Relaxed crystal structures

Co2(PO4)F (C2/c), relaxed in r2SCAN+U:
{"group": "C2/c", "cell": {"a": 13.042, "b": 6.408, "c": 9.776, "beta": 119.23}, "sites": [["Co", "8f", 0.0577, 0.2204, 0.0039], ["Co", "8f", 0.1547, 0.3987, 0.356], ["P", "8f", 0.1759, 0.0979, 0.8085], ["O", "8f", 0.0802, 0.0406, 0.6414], ["O", "8f", 0.1321, 0.2857, 0.8649], ["O", "8f", 0.1952, 0.0847, 0.421], ["O", "8f", 0.2109, 0.3449, 0.1941], ["F", "8f", 0.0094, 0.3937, 0.3874]]}

Co8AlO4(PO4)3F4 (P1), relaxed in r2SCAN+U:
{"group": "P1", "cell": {"a": 6.372, "b": 7.179, "c": 9.449, "alpha": 92.49, "beta": 109.09, "gamma": 116.72}, "sites": [["Co", "1a", 0.2743, 0.1116, 0.9961], ["Co", "1a", 0.7342, 0.8979, 0.0148], ["Co", "1a", 0.632, 0.4023, 0.5204], ["Co", "1a", 0.2851, 0.6039, 0.4981], ["Co", "1a", 0.1697, 0.9462, 0.648], ["Co", "1a", 0.782, 0.0258, 0.3741], ["Co", "1a", 0.0754, 0.542, 0.8856], ["Co", "1a", 0.8651, 0.4385, 0.1425], ["Al", "1a", 0.4425, 0.5502, 0.2072], ["P", "1a", 0.5084, 0.4703, 0.8237], ["P", "1a", 0.2159, 0.9612, 0.3153], ["P", "1a", 0.7533, 0.0586, 0.7033], ["O", "1a", 0.4775, 0.5452, 0.3938], ["O", "1a", 0.4961, 0.5017, 0.6628], ["O", "1a", 0.1058, 1.0005, 0.1551], ["O", "1a", 0.8868, 0.0323, 0.8623], ["O", "1a", 0.5608, 0.3999, 0.1428], ["O", "1a", 0.4184, 0.6103, 0.8897], ["O", "1a", 0.5099, 0.1009, 0.3811], ["O", "1a", 0.4651, 0.9061, 0.6437], ["O", "1a", 0.8535, 0.9979, 0.5879], ["O", "1a", 0.1265, 0.0338, 0.4308], ["O", "1a", 0.7856, 0.5567, 0.9374], ["O", "1a", 0.1214, 0.4525, 0.0847], ["O", "1a", 0.3381, 0.2332, 0.8122], ["O", "1a", 0.6259, 0.8254, 0.2032], ["O", "1a", 0.8058, 0.2904, 0.7072], ["O", "1a", 0.1333, 0.7228, 0.3035], ["F", "1a", 0.0005, 0.6123, 0.5605], ["F", "1a", 0.9494, 0.314, 0.3402], ["F", "1a", 0.1495, 0.8328, 0.8434], ["F", "1a", 0.6281, 0.1146, 0.0355]]}

Co2(PO4)F (Cc), relaxed in r2SCAN+U:
{"group": "Cc", "cell": {"a": 12.898, "b": 6.412, "c": 9.723, "beta": 117.91}, "sites": [["Co", "4a", 0, 0.097, 0], ["Co", "4a", 0.1095, 0.294, 0.3612], ["Co", "4a", 0.2232, 0.2591, 0.8775], ["Co", "4a", 0.3181, 0.1028, 0.2289], ["P", "4a", 0.3424, 0.4014, 0.6725], ["P", "4a", 0.4919, 0.0998, 0.0582], ["O", "4a", 0.0343, 0.2107, 0.4984], ["O", "4a", 0.0895, 0.4534, 0.7231], ["O", "4a", 0.2519, 0.4589, 0.5054], ["O", "4a", 0.2975, 0.2152, 0.7292], ["O", "4a", 0.3591, 0.4146, 0.2834], ["O", "4a", 0.3793, 0.1554, 0.0658], ["O", "4a", 0.4595, 0.3454, 0.6744], ["O", "4a", 0.471, 0.0804, 0.4438], ["F", "4a", 0.1604, 0.1579, 0.0251], ["F", "4a", 0.1922, 0.0644, 0.3089]]}

Co8(BO4)(PO4)3F4 (P1), relaxed in r2SCAN+U:
{"group": "P1", "cell": {"a": 6.268, "b": 7.103, "c": 9.278, "alpha": 92.47, "beta": 109.16, "gamma": 116.07}, "sites": [["Co", "1a", 0.2743, 0.1116, 0.9961], ["Co", "1a", 0.7201, 0.8719, 0.0069], ["Co", "1a", 0.641, 0.3794, 0.4956], ["Co", "1a", 0.2933, 0.5798, 0.4837], ["Co", "1a", 0.17, 0.9203, 0.6454], ["Co", "1a", 0.7696, -0.0162, 0.3588], ["Co", "1a", 0.0928, 0.5207, 0.8842], ["Co", "1a", 0.8729, 0.4232, 0.142], ["B", "1a", 0.4383, 0.5246, 0.1996], ["P", "1a", 0.5182, 0.4476, 0.8086], ["P", "1a", 0.2117, 0.9361, 0.307], ["P", "1a", 0.7546, 0.037, 0.6947], ["O", "1a", 0.4704, 0.5144, 0.3574], ["O", "1a", 0.5115, 0.4786, 0.6447], ["O", "1a", 0.0928, 0.9718, 0.1445], ["O", "1a", 0.8881, 0.0172, 0.8601], ["O", "1a", 0.551, 0.4029, 0.1419], ["O", "1a", 0.4255, 0.5933, 0.8682], ["O", "1a", 0.5071, 0.0738, 0.3678], ["O", "1a", 0.4652, 0.884, 0.6355], ["O", "1a", 0.8468, 0.9594, 0.5789], ["O", "1a", 0.1246, 0.0113, 0.4246], ["O", "1a", 0.7928, 0.5247, 0.9282], ["O", "1a", 0.1662, 0.4439, 0.0941], ["O", "1a", 0.3391, 0.2135, 0.8006], ["O", "1a", 0.5965, 0.765, 0.1931], ["O", "1a", 0.8153, 0.2706, 0.6946], ["O", "1a", 0.1324, 0.6981, 0.299], ["F", "1a", 0.0093, 0.5914, 0.5559], ["F", "1a", 0.9498, 0.2868, 0.3408], ["F", "1a", 0.1676, 0.8213, 0.8512], ["F", "1a", 0.6323, 0.104, 0.0466]]}

BiCo8O4(PO4)3F4 (P1), relaxed in r2SCAN+U:
{"group": "P1", "cell": {"a": 6.465, "b": 7.261, "c": 9.662, "alpha": 93.98, "beta": 108.26, "gamma": 116.34}, "sites": [["Co", "1a", 0.2743, 0.1116, 0.9961], ["Co", "1a", 0.757, 0.9372, 0.0256], ["Co", "1a", 0.7197, 0.4055, 0.537], ["Co", "1a", 0.3738, 0.6195, 0.5265], ["Co", "1a", 0.2357, 0.9865, 0.6413], ["Co", "1a", 0.88, 0.0989, 0.384], ["Co", "1a", 0.1265, 0.5846, 0.8635], ["Co", "1a", 0.9033, 0.4715, 0.1193], ["Bi", "1a", 0.4676, 0.564, 0.2063], ["P", "1a", 0.5501, 0.47, 0.8221], ["P", "1a", 0.2707, 0.9615, 0.3125], ["P", "1a", 0.7996, 0.0598, 0.7046], ["O", "1a", 0.5333, 0.5328, 0.4156], ["O", "1a", 0.5239, 0.4729, 0.659], ["O", "1a", 0.146, 0.9852, 0.1552], ["O", "1a", 0.9093, 0.0232, 0.8614], ["O", "1a", 0.5834, 0.3722, 0.1359], ["O", "1a", 0.4677, 0.6166, 0.8824], ["O", "1a", 0.5548, 0.1126, 0.3818], ["O", "1a", 0.5095, 0.9137, 0.6434], ["O", "1a", 0.8996, 1.0016, 0.5936], ["O", "1a", 0.1626, 0.0161, 0.4229], ["O", "1a", 0.8279, 0.5635, 0.9234], ["O", "1a", 0.1432, 0.4503, 0.0347], ["O", "1a", 0.3887, 0.2363, 0.8217], ["O", "1a", 0.6952, 0.8551, 0.2052], ["O", "1a", 0.8518, 0.2894, 0.7155], ["O", "1a", 0.2172, 0.7262, 0.3001], ["F", "1a", 0.0354, 0.6962, 0.6765], ["F", "1a", 1.0152, 0.4159, 0.4727], ["F", "1a", 0.3982, 0.9177, 0.9501], ["F", "1a", 0.9305, 0.2252, 0.1933]]}

YCo8O4(PO4)3F4 (P1), relaxed in r2SCAN+U:
{"group": "P1", "cell": {"a": 6.424, "b": 7.161, "c": 9.709, "alpha": 92.26, "beta": 108.96, "gamma": 117.47}, "sites": [["Co", "1a", 0.2743, 0.1116, 0.9961], ["Co", "1a", 0.7416, 0.9225, 0.0195], ["Co", "1a", 0.718, 0.4232, 0.5465], ["Co", "1a", 0.3395, 0.605, 0.488], ["Co", "1a", 0.2208, 0.9811, 0.6421], ["Co", "1a", 0.857, 0.1058, 0.3848], ["Co", "1a", 0.1039, 0.571, 0.8696], ["Co", "1a", 0.9197, 0.4644, 0.126], ["Y", "1a", 0.4834, 0.5703, 0.2034], ["P", "1a", 0.5339, 0.467, 0.8223], ["P", "1a", 0.2524, 0.9711, 0.3138], ["P", "1a", 0.7732, 0.049, 0.7008], ["O", "1a", 0.5958, 0.5645, 0.4358], ["O", "1a", 0.4977, 0.4746, 0.6593], ["O", "1a", 0.1351, 1.0043, 0.1571], ["O", "1a", 0.8918, 0.0154, 0.8575], ["O", "1a", 0.6143, 0.3653, 0.132], ["O", "1a", 0.4456, 0.5998, 0.8924], ["O", "1a", 0.5404, 0.1332, 0.3881], ["O", "1a", 0.4817, 0.8896, 0.6367], ["O", "1a", 0.8901, 1.0149, 0.5943], ["O", "1a", 0.1318, -0.0008, 0.421], ["O", "1a", 0.8183, 0.5719, 0.9249], ["O", "1a", 0.1047, 0.4192, 0.0385], ["O", "1a", 0.3776, 0.2258, 0.8221], ["O", "1a", 0.6736, 0.8925, 0.1969], ["O", "1a", 0.8091, 0.2803, 0.7131], ["O", "1a", 0.208, 0.7342, 0.2946], ["F", "1a", 0.0124, 0.7007, 0.6916], ["F", "1a", 1.005, 0.4282, 0.5086], ["F", "1a", 0.378, 0.9082, 0.9418], ["F", "1a", 1.087, 0.3418, 0.2927]]}

Co8InO4(PO4)3F4 (P1), relaxed in r2SCAN+U:
{"group": "P1", "cell": {"a": 6.464, "b": 7.263, "c": 9.547, "alpha": 92.96, "beta": 108.83, "gamma": 116.85}, "sites": [["Co", "1a", 0.2743, 0.1116, 0.9961], ["Co", "1a", 0.745, 0.9199, 0.0178], ["Co", "1a", 0.6332, 0.4176, 0.5378], ["Co", "1a", 0.2852, 0.622, 0.5091], ["Co", "1a", 0.1698, 0.963, 0.6493], ["Co", "1a", 0.7991, 0.0635, 0.3857], ["Co", "1a", 0.0651, 0.5572, 0.8836], ["Co", "1a", 0.8603, 0.4473, 0.1407], ["In", "1a", 0.4442, 0.5735, 0.2116], ["P", "1a", 0.5003, 0.4832, 0.8341], ["P", "1a", 0.2232, 0.9773, 0.3194], ["P", "1a", 0.7529, 0.0725, 0.7073], ["O", "1a", 0.4995, 0.5747, 0.4267], ["O", "1a", 0.4805, 0.5127, 0.6743], ["O", "1a", 0.1142, 1.0163, 0.1607], ["O", "1a", 0.8847, 0.0397, 0.861], ["O", "1a", 0.5627, 0.384, 0.1459], ["O", "1a", 0.4166, 0.6213, 0.9077], ["O", "1a", 0.5137, 0.1224, 0.389], ["O", "1a", 0.467, 0.923, 0.6481], ["O", "1a", 0.8572, 1.0221, 0.5918], ["O", "1a", 0.1275, 0.0419, 0.4336], ["O", "1a", 0.7774, 0.5734, 0.9421], ["O", "1a", 0.0833, 0.4443, 0.0662], ["O", "1a", 0.3338, 0.2464, 0.8199], ["O", "1a", 0.653, 0.8859, 0.2079], ["O", "1a", 0.8012, 0.302, 0.714], ["O", "1a", 0.148, 0.7407, 0.3034], ["F", "1a", 0.0001, 0.6259, 0.5651], ["F", "1a", 0.9664, 0.3405, 0.344], ["F", "1a", 0.1352, 0.8396, 0.8376], ["F", "1a", 0.6174, 0.1186, 0.017]]}

LuCo8O4(PO4)3F4 (P1), relaxed in r2SCAN+U:
{"group": "P1", "cell": {"a": 6.468, "b": 7.242, "c": 9.458, "alpha": 93.09, "beta": 108.6, "gamma": 115.5}, "sites": [["Co", "1a", 0.2743, 0.1116, 0.9961], ["Co", "1a", 0.7534, 0.9161, 0.0155], ["Co", "1a", 0.6418, 0.4099, 0.5337], ["Co", "1a", 0.2909, 0.6147, 0.502], ["Co", "1a", 0.1708, 0.9494, 0.6484], ["Co", "1a", 0.8117, 0.067, 0.3821], ["Co", "1a", 0.0601, 0.5391, 0.8768], ["Co", "1a", 0.8339, 0.4099, 0.1168], ["Lu", "1a", 0.4449, 0.5785, 0.2026], ["P", "1a", 0.4937, 0.4692, 0.8322], ["P", "1a", 0.2382, 0.9706, 0.318], ["P", "1a", 0.7514, 0.0589, 0.7016], ["O", "1a", 0.5019, 0.5597, 0.4201], ["O", "1a", 0.4904, 0.5118, 0.6764], ["O", "1a", 0.1189, 1.0034, 0.157], ["O", "1a", 0.8841, 0.0241, 0.8555], ["O", "1a", 0.5585, 0.3682, 0.1489], ["O", "1a", 0.4219, 0.6134, 0.9131], ["O", "1a", 0.5222, 0.1218, 0.3862], ["O", "1a", 0.471, 0.9146, 0.645], ["O", "1a", 0.856, 1.0073, 0.5851], ["O", "1a", 0.1327, 0.0286, 0.4307], ["O", "1a", 0.7643, 0.539, 0.9415], ["O", "1a", 0.0793, 0.4233, 0.0597], ["O", "1a", 0.32, 0.2368, 0.8122], ["O", "1a", 0.6693, 0.8946, 0.2048], ["O", "1a", 0.8005, 0.2887, 0.7089], ["O", "1a", 0.187, 0.7409, 0.3025], ["F", "1a", 0.0115, 0.617, 0.566], ["F", "1a", 0.9653, 0.3366, 0.3265], ["F", "1a", 0.1354, 0.8262, 0.8419], ["F", "1a", 0.6048, 0.1051, -0.0062]]}

Co8GaO4(PO4)3F4 (P1), relaxed in r2SCAN+U:
{"group": "P1", "cell": {"a": 6.399, "b": 7.201, "c": 9.485, "alpha": 92.54, "beta": 109.11, "gamma": 116.84}, "sites": [["Co", "1a", 0.2743, 0.1116, 0.9961], ["Co", "1a", 0.7379, 0.9042, 0.0159], ["Co", "1a", 0.6334, 0.4054, 0.5257], ["Co", "1a", 0.285, 0.6089, 0.5017], ["Co", "1a", 0.1712, 0.952, 0.6487], ["Co", "1a", 0.7866, 0.0356, 0.3773], ["Co", "1a", 0.0756, 0.5473, 0.8857], ["Co", "1a", 0.866, 0.4426, 0.1431], ["Ga", "1a", 0.4437, 0.5549, 0.21], ["P", "1a", 0.5082, 0.4744, 0.8265], ["P", "1a", 0.2184, 0.9658, 0.317], ["P", "1a", 0.7545, 0.0623, 0.7047], ["O", "1a", 0.4824, 0.5519, 0.4038], ["O", "1a", 0.4943, 0.5052, 0.666], ["O", "1a", 0.1092, 1.0049, 0.157], ["O", "1a", 0.8876, 0.0345, 0.8625], ["O", "1a", 0.5615, 0.3957, 0.1429], ["O", "1a", 0.4201, 0.6143, 0.8937], ["O", "1a", 0.5122, 0.1067, 0.3843], ["O", "1a", 0.4664, 0.9108, 0.6454], ["O", "1a", 0.8548, 1.0036, 0.5892], ["O", "1a", 0.1281, 0.0375, 0.4317], ["O", "1a", 0.7854, 0.5611, 0.9388], ["O", "1a", 0.1125, 0.4515, 0.08], ["O", "1a", 0.3379, 0.2372, 0.8142], ["O", "1a", 0.6336, 0.8413, 0.2045], ["O", "1a", 0.8068, 0.2938, 0.7096], ["O", "1a", 0.1371, 0.7278, 0.3045], ["F", "1a", 0.0008, 0.6173, 0.5622], ["F", "1a", 0.9536, 0.3213, 0.3419], ["F", "1a", 0.148, 0.8356, 0.8422], ["F", "1a", 0.6282, 0.1177, 0.0328]]}

Co8ScO4(PO4)3F4 (P1), relaxed in r2SCAN+U:
{"group": "P1", "cell": {"a": 6.423, "b": 7.268, "c": 9.518, "alpha": 93.31, "beta": 108.85, "gamma": 116.89}, "sites": [["Co", "1a", 0.2743, 0.1116, 0.9961], ["Co", "1a", 0.7496, 0.9262, 0.0304], ["Co", "1a", 0.6984, 0.3975, 0.5301], ["Co", "1a", 0.3595, 0.6027, 0.5037], ["Co", "1a", 0.22, 0.9703, 0.6387], ["Co", "1a", 0.8366, 0.066, 0.3799], ["Co", "1a", 0.1204, 0.5714, 0.8646], ["Co", "1a", 0.8962, 0.4302, 0.1005], ["Sc", "1a", 0.491, 0.546, 0.1969], ["P", "1a", 0.5409, 0.4639, 0.8235], ["P", "1a", 0.242, 0.946, 0.3103], ["P", "1a", 0.7779, 0.0453, 0.701], ["O", "1a", 0.51, 0.5065, 0.394], ["O", "1a", 0.5346, 0.4918, 0.6658], ["O", "1a", 0.1222, 0.9745, 0.1496], ["O", "1a", 0.8977, 0.0101, 0.8593], ["O", "1a", 0.6013, 0.3594, 0.1242], ["O", "1a", 0.4692, 0.6078, 0.8976], ["O", "1a", 0.5328, 0.0963, 0.378], ["O", "1a", 0.4867, 0.8936, 0.638], ["O", "1a", 0.876, 0.9877, 0.5853], ["O", "1a", 0.1484, 0.0205, 0.4237], ["O", "1a", 0.8227, 0.5457, 0.9305], ["O", "1a", 0.1477, 0.446, 0.0459], ["O", "1a", 0.3674, 0.2274, 0.8117], ["O", "1a", 0.672, 0.8571, 0.2142], ["O", "1a", 0.8314, 0.2746, 0.7123], ["O", "1a", 0.1722, 0.7116, 0.3029], ["F", "1a", 0.0256, 0.68, 0.6717], ["F", "1a", 1.0066, 0.373, 0.4744], ["F", "1a", 0.3897, 0.9109, 0.9446], ["F", "1a", 0.9254, 0.2224, 0.1995]]}

Co8SbO4(PO4)3F4 (P1), relaxed in r2SCAN+U:
{"group": "P1", "cell": {"a": 6.496, "b": 7.261, "c": 9.543, "alpha": 92.61, "beta": 109.55, "gamma": 116.18}, "sites": [["Co", "1a", 0.2743, 0.1116, 0.9961], ["Co", "1a", 0.7454, 0.9179, 0.0177], ["Co", "1a", 0.6348, 0.4092, 0.5344], ["Co", "1a", 0.2818, 0.6217, 0.5059], ["Co", "1a", 0.175, 0.9629, 0.648], ["Co", "1a", 0.8044, 0.0788, 0.3933], ["Co", "1a", 0.0725, 0.5545, 0.8729], ["Co", "1a", 0.8653, 0.4506, 0.1379], ["Sb", "1a", 0.4523, 0.5784, 0.21], ["P", "1a", 0.5065, 0.4781, 0.8265], ["P", "1a", 0.2314, 0.9806, 0.3217], ["P", "1a", 0.7577, 0.0635, 0.7085], ["O", "1a", 0.4907, 0.5653, 0.4106], ["O", "1a", 0.4849, 0.5056, 0.6641], ["O", "1a", 0.1158, 1.0126, 0.1601], ["O", "1a", 0.8911, 0.0421, 0.8684], ["O", "1a", 0.5477, 0.3917, 0.15], ["O", "1a", 0.425, 0.6208, 0.8952], ["O", "1a", 0.5187, 0.1315, 0.3887], ["O", "1a", 0.4729, 0.9187, 0.6518], ["O", "1a", 0.8549, 0.9995, 0.5974], ["O", "1a", 0.1349, 0.0412, 0.4343], ["O", "1a", 0.7806, 0.5588, 0.9333], ["O", "1a", 0.1222, 0.4594, 0.0687], ["O", "1a", 0.3372, 0.2453, 0.8157], ["O", "1a", 0.654, 0.8555, 0.2052], ["O", "1a", 0.8079, 0.2936, 0.7104], ["O", "1a", 0.1772, 0.7494, 0.3088], ["F", "1a", -0.0016, 0.6217, 0.5664], ["F", "1a", 0.9841, 0.3516, 0.3432], ["F", "1a", 0.1465, 0.8422, 0.8406], ["F", "1a", 0.624, 0.1233, 0.0344]]}

Co8(PO4)4BrF3 (P1), relaxed in r2SCAN+U:
{"group": "P1", "cell": {"a": 6.474, "b": 7.336, "c": 9.386, "alpha": 91.17, "beta": 110.62, "gamma": 115.31}, "sites": [["Co", "1a", 0.2743, 0.1116, 0.9961], ["Co", "1a", 0.7182, 0.8885, 0.0019], ["Co", "1a", 0.5475, 0.3271, 0.4957], ["Co", "1a", 0.3017, 0.6046, 0.48], ["Co", "1a", 0.2054, 0.9787, 0.6497], ["Co", "1a", 0.7906, 0.0394, 0.3596], ["Co", "1a", 0.0742, 0.5418, 0.8551], ["Co", "1a", 0.8765, 0.4382, 0.132], ["P", "1a", 0.4508, 0.546, 0.1897], ["P", "1a", 0.5132, 0.464, 0.811], ["P", "1a", 0.2147, 0.9502, 0.3], ["P", "1a", 0.7566, 0.0455, 0.6948], ["O", "1a", 0.4517, 0.5173, 0.352], ["O", "1a", 0.4784, 0.478, 0.6407], ["O", "1a", 0.088, 0.9873, 0.1394], ["O", "1a", 0.8882, 0.0178, 0.8583], ["O", "1a", 0.5381, 0.4021, 0.1358], ["O", "1a", 0.4292, 0.6069, 0.8703], ["O", "1a", 0.5006, 0.0846, 0.3539], ["O", "1a", 0.4758, 0.8934, 0.6295], ["O", "1a", 0.8722, 1.0048, 0.5862], ["O", "1a", 0.1541, 0.0421, 0.4225], ["O", "1a", 0.7885, 0.5388, 0.9189], ["O", "1a", 0.1793, 0.4795, 0.0747], ["O", "1a", 0.351, 0.2383, 0.8116], ["O", "1a", 0.627, 0.7733, 0.1969], ["O", "1a", 0.7758, 0.262, 0.7043], ["O", "1a", 0.1427, 0.7228, 0.2928], ["Br", "1a", -0.0286, 0.5961, 0.5626], ["F", "1a", 0.9869, 0.3248, 0.3322], ["F", "1a", 0.209, 0.856, 0.8655], ["F", "1a", 0.6495, 0.1157, 0.0645]]}
